Relaxed structures: I-42d SiO2(110) on I-42d CuInS2(101)

4 cells of SiO2(110) on 3 of CuInS2(101), with [1-10] along [11-1]; the film is strained by +3.3% and −1.9% in the plane and −1.7% along its normal. The learned potential PET-MAD placed the film on the substrate, for up to three pairs of terminations. DFT then relaxed up to 6 Å on each side of the interface, with the rest of the substrate held and the rest of the film rigid, and the same atoms of each slab alone.

The strained slab of I-42d SiO2(110) alone (88 O and 44 Si atoms), relaxed in r2SCAN+rVV10:
132
Lattice="-2.7485 6.1944 0 -13.7427 -6.1944 0 0 0 33.6" pbc="T T F"
O -2.874 3.417 7.345
O -9.773 0.357 7.372
Si -9.335 -0.187 8.717
Si -2.453 2.906 8.707
O -9.854 -1.835 8.988
O -2.994 1.269 9.008
O -14.593 -3.249 9.164
Si -10.489 -3.217 9.223
O -7.729 -0.143 9.163
Si -3.625 -0.116 9.227
O -12.352 1.672 9.273
O -5.482 4.776 9.27
O -12.002 -3.524 9.521
O -5.139 -0.432 9.519
O -10.028 0.455 10.095
O -3.145 3.58 10.069
Si -13.448 -3.124 10.248
Si -6.583 -0.027 10.247
Si -11.261 1.361 10.475
Si -4.385 4.467 10.466
O -8.11 -3.333 10.924
O -13.08 -1.679 10.889
O -1.242 -0.229 10.924
O -6.209 1.416 10.89
O -13.803 -4.102 11.493
O -6.938 -1.007 11.49
O -12.093 0.637 11.668
O -5.209 3.73 11.656
Si -7.431 -2.429 12.066
Si -12.355 -0.9 12.111
Si -0.558 0.671 12.067
Si -5.481 2.198 12.108
O -10.957 -1.608 12.556
O -15.723 -0.092 12.565
O -4.085 1.488 12.555
O -8.852 3.007 12.565
O -8.503 -2.304 13.275
O -1.63 0.795 13.277
O -13.345 -0.879 13.384
O -6.471 2.224 13.381
Si -9.89 -1.651 13.795
Si -14.7 -0.102 13.795
Si -3.019 1.446 13.795
Si -7.829 2.995 13.795
O -11.594 -4.793 14.269
O -4.722 -1.696 14.269
O -9.532 -0.147 14.269
O -2.661 2.95 14.269
O -10.562 -2.471 15.014
O -15.372 -0.923 15.014
O -3.691 0.626 15.014
O -8.501 2.175 15.014
Si -10.92 -3.974 15.488
Si -4.049 -0.877 15.488
Si -8.859 0.672 15.488
Si -1.987 3.769 15.488
O -14.37 -3.156 15.958
O -7.498 -0.059 15.958
O -12.308 1.489 15.958
O -5.437 4.587 15.958
O -11.963 -3.927 16.72
O -5.091 -0.83 16.72
O -9.901 0.718 16.72
O -3.03 3.815 16.72
Si -13.326 -3.199 17.19
Si -6.454 -0.102 17.19
Si -11.264 1.446 17.19
Si -4.393 4.543 17.19
O -8.158 -3.245 17.664
O -12.968 -1.696 17.664
O -1.287 -0.147 17.664
O -6.097 1.401 17.664
O -13.998 -4.02 18.408
O -7.126 -0.923 18.408
O -11.936 0.626 18.408
O -5.065 3.723 18.408
Si -7.485 -2.425 18.882
Si -12.294 -0.877 18.882
Si -0.613 0.672 18.882
Si -5.423 2.221 18.882
O -10.934 -1.608 19.352
O -15.744 -0.059 19.352
O -4.062 1.489 19.352
O -8.872 3.038 19.352
O -8.527 -2.379 20.115
O -13.337 -0.83 20.115
O -1.656 0.718 20.115
O -6.466 2.267 20.115
Si -9.89 -1.651 20.584
Si -14.7 -0.102 20.584
Si -3.019 1.446 20.584
Si -7.829 2.995 20.584
O -11.594 -4.793 21.058
O -4.722 -1.696 21.058
O -9.532 -0.147 21.058
O -2.661 2.95 21.058
O -10.549 -2.475 21.81
O -15.359 -0.927 21.81
O -3.678 0.622 21.81
O -8.488 2.171 21.81
Si -10.939 -3.97 22.285
Si -4.068 -0.873 22.285
Si -8.878 0.675 22.285
Si -2.007 3.773 22.285
O -14.427 -3.188 22.803
O -7.555 -0.091 22.803
O -12.365 1.457 22.803
O -5.494 4.555 22.803
O -11.994 -3.889 23.5
O -5.122 -0.792 23.5
O -9.932 0.757 23.5
O -3.061 3.854 23.5
Si -13.384 -3.266 24.029
Si -6.513 -0.169 24.029
Si -11.323 1.379 24.029
Si -4.451 4.476 24.029
O -8.318 -3.318 24.601
O -13.128 -1.77 24.601
O -1.447 -0.221 24.601
O -6.257 1.328 24.601
O -13.951 -4.231 25.193
O -7.08 -1.134 25.193
O -11.89 0.414 25.193
O -5.018 3.512 25.193
Si -7.15 -2.699 25.528
Si -11.96 -1.15 25.528
Si -0.278 0.398 25.528
Si -5.088 1.947 25.528
O -11.041 -1.948 26.422
O -15.851 -0.4 26.422
O -4.169 1.149 26.422
O -8.979 2.697 26.422

The interface (30 Cu, 30 In, 88 O, 60 S and 44 Si atoms), relaxed in r2SCAN+rVV10:
252
Lattice="-2.7485 6.1944 0 -13.7427 -6.1944 0 0 0 56" pbc="T T F"
S -12.39 -0.529 6.521
S -6.893 -0.529 6.521
S -1.396 -0.528 6.521
S -14.881 -2.906 7.721
S -9.383 -2.906 7.721
S -6.635 3.288 7.721
In -13.353 1.217 7.805
In -7.856 1.217 7.805
In -2.358 1.217 7.805
In -10.977 -1.175 8.386
In -5.48 -1.175 8.386
In -2.731 5.019 8.386
S -12.477 -5.368 9.303
S -9.729 0.827 9.303
S -4.232 0.827 9.303
Cu -13.845 -3.522 9.661
Cu -8.348 -3.522 9.661
Cu -5.6 2.672 9.661
S -12.506 -1.733 10.305
S -7.009 -1.733 10.305
S -4.26 4.461 10.305
Cu -13.725 0.115 10.907
Cu -8.227 0.115 10.907
Cu -2.73 0.115 10.907
S -9.634 -4.272 11.417
S -6.885 1.922 11.417
S -1.388 1.922 11.417
In -10.994 -2.343 12.165
In -5.497 -2.343 12.165
In -2.749 3.852 12.165
S -14.957 -0.489 12.78
S -9.46 -0.489 12.78
S -3.963 -0.489 12.78
In -13.743 -4.83 13.396
In -10.994 1.364 13.396
In -5.497 1.364 13.396
S -12.368 -2.906 14.155
S -6.871 -2.906 14.155
S -4.123 3.289 14.155
Cu -13.743 -1.123 14.628
Cu -8.246 -1.123 14.628
Cu -2.748 -1.123 14.628
S -12.528 0.73 15.244
S -7.031 0.73 15.244
S -1.534 0.73 15.244
Cu -10.994 -3.611 15.859
Cu -8.246 2.584 15.859
Cu -2.749 2.584 15.859
S -15.117 -1.828 16.332
S -9.62 -1.828 16.332
S -4.123 -1.828 16.332
In -13.743 -6.098 17.091
In -10.994 0.097 17.091
In -5.497 0.096 17.091
S -12.209 -4.244 17.707
S -9.46 1.95 17.707
S -3.963 1.95 17.707
In -13.743 -2.391 18.323
In -8.246 -2.391 18.323
In -5.497 3.803 18.323
S -12.368 -0.467 19.081
S -6.871 -0.467 19.081
S -1.374 -0.467 19.081
Cu -10.994 -4.878 19.554
Cu -8.246 1.316 19.554
Cu -2.749 1.316 19.554
S -9.78 -3.025 20.17
S -7.031 3.17 20.17
S -1.534 3.17 20.17
Cu -10.994 -1.171 20.786
Cu -5.497 -1.171 20.786
Cu -2.749 5.023 20.786
S -15.117 0.611 21.258
S -9.62 0.611 21.258
S -4.123 0.611 21.258
In -13.743 -3.659 22.017
In -8.246 -3.659 22.017
In -5.497 2.536 22.017
S -12.209 -1.805 22.633
S -6.712 -1.805 22.633
S -3.963 4.389 22.633
In -13.743 0.048 23.249
In -8.246 0.048 23.249
In -2.749 0.048 23.249
S -9.62 -4.222 24.008
S -6.871 1.973 24.008
S -1.374 1.973 24.008
Cu -10.994 -2.439 24.48
Cu -5.497 -2.439 24.48
Cu -2.749 3.755 24.48
S -15.277 -0.586 25.096
S -9.78 -0.586 25.096
S -4.282 -0.586 25.096
Cu -13.735 -4.907 25.738
Cu -11.016 1.252 25.728
Cu -5.507 1.267 25.731
S -12.309 -3.172 26.245
S -9.561 2.971 26.17
S -4.128 3.046 26.191
In -8.185 -1.301 26.83
In -13.72 -1.252 26.892
In -2.72 -1.188 26.945
S -12.294 0.667 27.543
S -6.727 0.564 27.566
S -1.207 0.713 27.637
In -8.259 2.394 28.23
In -2.809 2.52 28.24
In -11.015 -3.72 28.351
S -9.742 -1.607 28.715
S -4.18 -1.781 28.88
S -15.16 -1.715 28.851
Cu -11.249 -0.003 29.43
Cu -5.795 -0.295 29.484
Cu -13.866 -5.567 29.633
Cu -13.624 -2.92 29.772
S -9.918 1.758 29.925
S -4.622 1.794 29.886
Cu -5.034 4.254 29.904
Cu -8.048 -1.561 29.96
S -12.138 -4.321 30.593
O -12.2 -1.254 30.603
O -3.589 5.242 30.683
O -6.549 -1.629 31.071
Si -9.395 3.033 31.573
Si -11.801 -2.329 31.68
Si -4.166 1.817 31.959
Si -3.027 4.771 32.108
O -10.259 -2.397 32.172
O -8.006 2.441 32.154
O -15.152 -1.258 32.277
O -3.164 0.598 32.321
O -3.5 3.228 32.366
O -7.833 -3.395 32.672
O -5.577 1.535 32.703
O -12.791 -2.267 32.971
Si -9.136 -2.679 33.314
Si -6.957 2.117 33.327
O -3.676 5.667 33.289
Si -14.011 -1.286 33.435
Si -2.197 0.394 33.607
O -8.674 -1.271 33.947
O -13.438 0.169 33.864
O -1.72 1.866 34.019
O -6.603 3.531 34.009
O -9.785 -3.628 34.446
O -7.596 1.087 34.399
O -14.672 -1.93 34.766
O -3.009 -0.309 34.819
Si -7.971 -0.345 35.064
Si -12.835 1.1 35.057
Si -14.884 -3.457 35.23
Si -5.953 4.333 35.234
O -13.492 -4.127 35.647
O -6.602 -1.027 35.607
O -11.454 0.482 35.633
O -4.548 3.635 35.623
O -11.127 -4.955 36.295
O -9.006 -0.206 36.31
O -4.227 -1.9 36.478
O -2.182 2.735 36.457
Si -12.448 -4.2 36.858
Si -5.577 -1.103 36.858
Si -10.387 0.446 36.858
Si -3.516 3.543 36.858
O -12.091 -2.697 37.332
O -5.219 0.401 37.332
O -10.029 1.949 37.332
O -3.158 5.046 37.332
O -13.12 -5.021 38.077
O -6.249 -1.923 38.077
O -11.059 -0.375 38.077
O -4.188 2.722 38.077
Si -11.417 -1.877 38.55
Si -16.227 -0.329 38.55
Si -4.546 1.22 38.55
Si -9.356 2.769 38.55
O -10.056 -2.608 39.021
O -14.866 -1.06 39.021
O -3.185 0.489 39.021
O -7.995 2.037 39.021
O -7.65 -3.38 39.783
O -12.46 -1.831 39.783
O -0.778 -0.282 39.783
O -5.588 1.266 39.783
Si -9.013 -2.651 40.252
Si -13.823 -1.103 40.252
Si -2.141 0.446 40.252
Si -6.951 1.994 40.252
O -8.655 -1.148 40.727
O -13.465 0.401 40.727
O -1.784 1.949 40.727
O -6.594 3.498 40.727
O -9.685 -3.472 41.471
O -14.495 -1.923 41.471
O -2.813 -0.375 41.471
O -7.623 1.174 41.471
Si -14.853 -3.426 41.945
Si -7.981 -0.329 41.945
Si -12.791 1.22 41.945
Si -5.92 4.317 41.945
O -13.492 -4.157 42.415
O -6.621 -1.06 42.415
O -11.431 0.489 42.415
O -4.559 3.586 42.415
O -11.085 -4.928 43.178
O -4.214 -1.831 43.178
O -9.024 -0.282 43.178
O -2.153 2.815 43.178
Si -12.448 -4.2 43.647
Si -5.577 -1.103 43.647
Si -10.387 0.446 43.647
Si -3.516 3.543 43.647
O -12.091 -2.697 44.121
O -5.219 0.401 44.121
O -10.029 1.949 44.121
O -3.158 5.046 44.121
O -13.107 -5.024 44.872
O -6.236 -1.927 44.872
O -11.046 -0.379 44.872
O -4.175 2.719 44.872
Si -11.436 -1.874 45.348
Si -16.246 -0.325 45.348
Si -4.565 1.223 45.348
Si -9.375 2.772 45.348
O -10.114 -2.64 45.866
O -14.924 -1.092 45.866
O -3.242 0.457 45.866
O -8.052 2.005 45.866
O -7.681 -3.341 46.563
O -12.491 -1.792 46.563
O -0.809 -0.244 46.563
O -5.619 1.305 46.563
Si -9.071 -2.719 47.092
Si -13.881 -1.17 47.092
Si -2.2 0.379 47.092
Si -7.01 1.927 47.092
O -8.815 -1.222 47.664
O -13.625 0.327 47.664
O -1.944 1.875 47.664
O -6.754 3.424 47.664
O -9.638 -3.683 48.256
O -14.448 -2.135 48.256
O -2.767 -0.586 48.256
O -7.577 0.962 48.256
Si -14.518 -3.7 48.591
Si -7.647 -0.602 48.591
Si -12.456 0.946 48.591
Si -5.585 4.043 48.591
O -13.599 -4.497 49.484
O -6.728 -1.4 49.484
O -11.538 0.148 49.484
O -4.666 3.245 49.484
